Relaxed structures: MgSe/Zn0.0625Cd0.9375Se on GaSb(001)

Each layer is strained to the substrate's lattice, and an alloy is one quasirandom cell.

A superlattice of the two layers (Cd22Mg24Se48Zn2), relaxed in r2SCAN:
96
Lattice="8.6394 0 0 0 8.6394 0 0 0 35.1301" pbc="T T T"
Mg 0 0 0.725
Mg 4.32 0 0.7
Mg 0 4.32 0.707
Mg 4.32 4.32 0.659
Se 2.167 0 2.122
Se 6.472 0 2.122
Se 2.173 4.32 2.1
Se 6.466 4.32 2.1
Mg 2.164 2.165 3.525
Mg 6.475 2.165 3.525
Mg 2.164 6.475 3.525
Mg 6.475 6.475 3.525
Se 0 2.161 4.935
Se 4.32 2.161 4.942
Se 0 6.478 4.935
Se 4.32 6.479 4.942
Mg 0 0 6.351
Mg 4.32 0 6.353
Mg 0 4.32 6.351
Mg 4.32 4.32 6.353
Se 2.161 0 7.768
Se 6.478 0 7.768
Se 2.16 4.32 7.762
Se 6.479 4.32 7.762
Mg 2.165 2.164 9.178
Mg 6.475 2.164 9.178
Mg 2.165 6.476 9.178
Mg 6.475 6.476 9.178
Se 0 2.166 10.579
Se 4.32 2.173 10.601
Se 0 6.474 10.579
Se 4.32 6.466 10.601
Mg 0 0 11.978
Mg 4.32 0 11.993
Mg 0 4.32 11.999
Mg 4.32 4.32 12.044
Se 2.153 0 13.388
Se 6.486 0 13.388
Se 2.136 4.32 13.444
Se 6.504 4.32 13.444
Mg 2.13 2.135 14.829
Mg 6.509 2.135 14.829
Mg 2.13 6.504 14.829
Mg 6.509 6.504 14.829
Se 4.32 2.156 16.169
Se 4.32 6.484 16.169
Se 0 2.038 16.285
Se 0 6.602 16.285
Zn 0 0 17.72
Cd 4.32 0 17.711
Cd 0 4.32 17.684
Cd 4.32 4.32 17.696
Se 2.047 0 19.121
Se 6.592 0 19.121
Se 2.158 4.32 19.217
Se 6.481 4.32 19.217
Cd 2.141 2.133 20.708
Cd 6.498 2.133 20.708
Cd 2.141 6.506 20.708
Cd 6.498 6.506 20.708
Se 4.32 2.154 22.231
Se 4.32 6.485 22.231
Se 0 2.161 22.265
Se 0 6.478 22.265
Cd 0 0 23.79
Cd 4.32 0 23.777
Cd 0 4.32 23.801
Cd 4.32 4.32 23.788
Se 2.162 0 25.312
Se 6.478 0 25.312
Se 2.155 4.32 25.345
Se 6.485 4.32 25.345
Cd 2.131 2.142 26.868
Cd 6.508 2.142 26.868
Cd 2.131 6.497 26.868
Cd 6.508 6.497 26.868
Se 4.32 2.16 28.358
Se 4.32 6.479 28.358
Se 0 2.046 28.457
Se 0 6.594 28.457
Zn 0 0 29.87
Cd 4.32 0 29.885
Cd 0 4.32 29.862
Cd 4.32 4.32 29.881
Se 2.042 0 31.284
Se 6.598 0 31.284
Se 2.155 4.32 31.397
Se 6.484 4.32 31.397
Cd 2.136 2.126 32.881
Cd 6.504 2.125 32.881
Cd 2.136 6.514 32.881
Cd 6.504 6.514 32.881
Se 4.32 2.138 34.401
Se 4.32 6.502 34.401
Se 0 2.152 34.457
Se 0 6.488 34.457
